Relaxed structures: Pm-3m TlBr(110) on R-3m Ba3P2O8(0001)

5 cells of TlBr(110) on 4 of Ba3P2O8(0001), with [1-10] along [1-210]; the film is strained by −0.3% and −2.3% in the plane and +1.0% along its normal. The learned potential PET-MAD placed the film on the substrate, for up to three pairs of terminations. DFT then relaxed up to 6 Å on each side of the interface, with the rest of the substrate held and the rest of the film rigid, and the same atoms of each slab alone.

The interface (36 Ba, 35 Br, 96 O, 24 P and 35 Tl atoms), relaxed in r2SCAN+rVV10:
226
Lattice="5.575 0 0 0 19.3125 0 0 0 51.84" pbc="T T F"
Ba 0.001 -0.001 6.519
Ba 2.788 4.827 6.519
Ba 0.001 9.655 6.519
Ba 2.788 14.483 6.519
O 2.78 0.162 6.946
O 5.567 4.99 6.946
O 2.78 9.818 6.946
O 5.567 14.646 6.946
O 1.535 2.342 6.952
O 4.044 2.331 6.954
O 1.256 7.159 6.954
O 4.322 7.17 6.952
O 1.535 11.998 6.952
O 4.044 11.987 6.954
O 1.256 16.815 6.954
O 4.322 16.826 6.952
P 2.786 1.609 7.489
P 5.573 6.437 7.489
P 2.786 11.265 7.489
P 5.573 16.093 7.489
O 0.001 -0.002 9.044
O 2.785 1.602 9.032
Ba 0.001 3.222 8.99
O 2.788 4.827 9.044
O 5.572 6.43 9.032
Ba 2.788 8.05 8.99
O 0.001 9.655 9.044
O 2.785 11.258 9.032
Ba 0.001 12.879 8.99
O 2.788 14.483 9.044
O 5.572 16.086 9.032
Ba 2.788 17.707 8.99
P 0 0 10.584
P 2.788 4.828 10.584
P 0 9.656 10.584
P 2.788 14.484 10.584
O 0 1.455 11.106
O 1.528 4.101 11.106
O 4.047 4.101 11.106
O 2.787 6.283 11.106
O 1.26 8.929 11.106
O 4.315 8.929 11.106
O 0 11.111 11.106
O 1.528 13.757 11.106
O 4.047 13.757 11.106
O 2.787 15.939 11.106
O 1.26 18.585 11.106
O 4.315 18.585 11.106
Ba 2.787 1.609 11.646
Ba 0 6.438 11.646
Ba 2.787 11.266 11.646
Ba 0 16.094 11.646
Ba 0 3.219 13.371
Ba 2.787 8.047 13.371
Ba 0 12.875 13.371
Ba 2.787 17.703 13.371
O 1.26 0.727 13.912
O 4.315 0.727 13.912
O 2.787 3.373 13.912
O 1.528 5.556 13.912
O 4.047 5.556 13.912
O 0 8.201 13.912
O 1.26 10.384 13.912
O 4.315 10.384 13.912
O 2.787 13.03 13.912
O 1.528 15.212 13.912
O 4.047 15.212 13.912
O 0 17.858 13.912
P 0 0 14.442
P 2.787 4.828 14.442
P 0 9.656 14.442
P 2.787 14.484 14.442
O 0 0 15.976
Ba 2.787 1.609 15.992
O 0 3.219 16.009
O 2.787 4.828 15.976
Ba 0 6.438 15.992
O 2.787 8.047 16.009
O 0 9.656 15.976
Ba 2.787 11.266 15.992
O 0 12.875 16.009
O 2.787 14.484 15.976
Ba 0 16.094 15.992
O 2.787 17.703 16.009
P 0 3.219 17.543
P 2.787 8.047 17.543
P 0 12.875 17.543
P 2.787 17.703 17.543
O 1.26 2.491 18.073
O 4.315 2.491 18.073
O 0 4.673 18.073
O 1.528 7.319 18.073
O 4.047 7.319 18.073
O 2.787 9.502 18.073
O 1.26 12.148 18.073
O 4.315 12.148 18.073
O 0 14.33 18.073
O 1.528 16.976 18.073
O 4.047 16.976 18.073
O 2.787 19.158 18.073
Ba 0 0 18.613
Ba 2.787 4.828 18.613
Ba 0 9.656 18.613
Ba 2.787 14.484 18.613
Ba 2.787 1.609 20.339
Ba 0 6.438 20.339
Ba 2.787 11.266 20.339
Ba 0 16.094 20.339
O 1.495 18.437 20.843
O 0.044 1.76 20.904
O 1.308 3.949 20.878
O 4.356 3.943 20.884
O 2.746 6.585 20.897
O 1.48 8.776 20.852
O 4.009 8.771 20.879
O 0.029 11.418 20.901
O 1.291 13.61 20.855
O 4.34 13.604 20.877
O 2.757 16.243 20.87
O 4.022 18.429 20.881
P 0.047 3.223 21.411
P 2.738 8.052 21.396
P 0.033 12.884 21.397
P 2.75 17.704 21.381
O 2.694 8.085 22.934
O 0.067 12.924 22.935
O 2.697 17.712 22.918
O 3.008 1.578 23.006
O 0.07 3.249 22.951
Ba 2.896 4.795 23.007
O 5.311 6.528 22.996
Ba 5.488 9.629 23.005
O 2.998 11.261 22.975
Ba 2.841 14.458 22.991
O 5.357 16.167 23.004
Ba 5.53 19.3 22.991
P 2.887 1.585 24.544
P 5.495 6.444 24.521
P 2.847 11.268 24.51
P 5.479 16.104 24.537
O 1.246 5.744 24.875
O 1.534 10.572 24.931
O 1.587 0.868 24.977
O 2.843 12.717 25.04
O 1.204 15.387 24.951
O 2.879 3.033 25.077
O 5.506 7.867 25.147
O 5.495 17.551 25.118
O 4.105 0.845 25.17
O 4.331 5.666 25.18
O 4.033 10.514 25.169
O 4.276 15.357 25.155
Ba 2.637 17.635 25.437
Ba 0.202 3.268 25.521
Ba 2.633 8.059 25.472
Ba 0.112 12.873 25.483
Tl 4.96 19.064 27.503
Tl 4.849 7.074 27.991
Br 1.614 5.314 28.287
Tl 4.034 11.012 28.268
Br 1.587 1.564 28.38
Br 1.503 9.22 28.411
Tl 4.255 15.105 28.404
Br 1.523 13.087 28.497
Br 1.587 16.929 28.475
Tl 4.088 3.391 28.696
Br 4.331 5.372 31.126
Tl 1.625 7.335 31.126
Br 4.313 9.214 31.105
Tl 1.587 18.845 31.081
Br 4.316 1.514 31.174
Tl 1.446 11.181 31.197
Br 4.29 13.074 31.151
Tl 1.506 15.009 31.238
Br 4.335 16.937 31.16
Tl 1.447 3.419 31.298
Br 1.518 1.498 33.997
Tl 4.305 3.429 33.997
Br 1.518 5.36 33.997
Tl 4.305 7.291 33.997
Br 1.518 9.223 33.997
Tl 4.305 11.154 33.997
Br 1.518 13.085 33.997
Tl 4.305 15.016 33.997
Br 1.518 16.948 33.997
Tl 4.305 18.879 33.997
Br 4.305 1.498 36.82
Tl 1.518 3.429 36.82
Br 4.305 5.36 36.82
Tl 1.518 7.291 36.82
Br 4.305 9.223 36.82
Tl 1.518 11.154 36.82
Br 4.305 13.085 36.82
Tl 1.518 15.016 36.82
Br 4.305 16.948 36.82
Tl 1.518 18.879 36.82
Br 1.518 1.498 39.643
Tl 4.305 3.429 39.643
Br 1.518 5.36 39.643
Tl 4.305 7.291 39.643
Br 1.518 9.223 39.643
Tl 4.305 11.154 39.643
Br 1.518 13.085 39.643
Tl 4.305 15.016 39.643
Br 1.518 16.948 39.643
Tl 4.305 18.879 39.643
Br 4.316 1.506 42.525
Tl 1.533 3.432 42.527
Br 4.316 5.369 42.525
Tl 1.533 7.294 42.527
Br 4.316 9.232 42.525
Tl 1.533 11.157 42.527
Br 4.316 13.094 42.525
Tl 1.533 15.019 42.527
Br 4.316 16.956 42.525
Tl 1.533 18.882 42.527
Br 1.499 1.507 45.281
Tl 4.296 3.428 45.259
Br 1.499 5.37 45.281
Tl 4.296 7.291 45.259
Br 1.499 9.232 45.281
Tl 4.296 11.153 45.259
Br 1.499 13.095 45.281
Tl 4.296 15.016 45.259
Br 1.499 16.957 45.281
Tl 4.296 18.878 45.259

The strained slab of Pm-3m TlBr(110) alone (35 Br and 35 Tl atoms), relaxed in r2SCAN+rVV10:
70
Lattice="5.575 0 0 0 19.3125 0 0 0 30.24" pbc="T T F"
Br 1.514 1.504 6.659
Tl 4.309 3.425 6.678
Br 1.514 5.366 6.659
Tl 4.309 7.287 6.678
Br 1.514 9.229 6.659
Tl 4.309 11.15 6.678
Br 1.514 13.091 6.659
Tl 4.309 15.012 6.678
Br 1.514 16.954 6.659
Tl 4.309 18.875 6.678
Br 4.307 1.503 9.395
Tl 1.521 3.426 9.402
Br 4.307 5.365 9.395
Tl 1.521 7.289 9.402
Br 4.307 9.228 9.395
Tl 1.521 11.151 9.402
Br 4.307 13.09 9.395
Tl 1.521 15.014 9.402
Br 4.307 16.953 9.395
Tl 1.521 18.876 9.402
Br 1.518 1.495 12.298
Tl 4.306 3.426 12.298
Br 1.518 5.357 12.298
Tl 4.306 7.289 12.298
Br 1.518 9.22 12.298
Tl 4.306 11.151 12.298
Br 1.518 13.082 12.298
Tl 4.306 15.014 12.298
Br 1.518 16.945 12.298
Tl 4.306 18.876 12.298
Br 4.306 1.495 15.121
Tl 1.518 3.426 15.121
Br 4.306 5.357 15.121
Tl 1.518 7.289 15.121
Br 4.306 9.22 15.121
Tl 1.518 11.151 15.121
Br 4.306 13.082 15.121
Tl 1.518 15.014 15.121
Br 4.306 16.945 15.121
Tl 1.518 18.876 15.121
Br 1.518 1.495 17.944
Tl 4.306 3.426 17.944
Br 1.518 5.357 17.944
Tl 4.306 7.289 17.944
Br 1.518 9.22 17.944
Tl 4.306 11.151 17.944
Br 1.518 13.082 17.944
Tl 4.306 15.014 17.944
Br 1.518 16.945 17.944
Tl 4.306 18.876 17.944
Br 4.317 1.504 20.825
Tl 1.533 3.429 20.827
Br 4.317 5.366 20.825
Tl 1.533 7.292 20.827
Br 4.317 9.229 20.825
Tl 1.533 11.154 20.827
Br 4.317 13.091 20.825
Tl 1.533 15.017 20.827
Br 4.317 16.954 20.825
Tl 1.533 18.879 20.827
Br 1.5 1.504 23.581
Tl 4.297 3.426 23.559
Br 1.5 5.367 23.581
Tl 4.297 7.288 23.559
Br 1.5 9.229 23.581
Tl 4.297 11.151 23.559
Br 1.5 13.092 23.581
Tl 4.297 15.013 23.559
Br 1.5 16.954 23.581
Tl 4.297 18.876 23.559
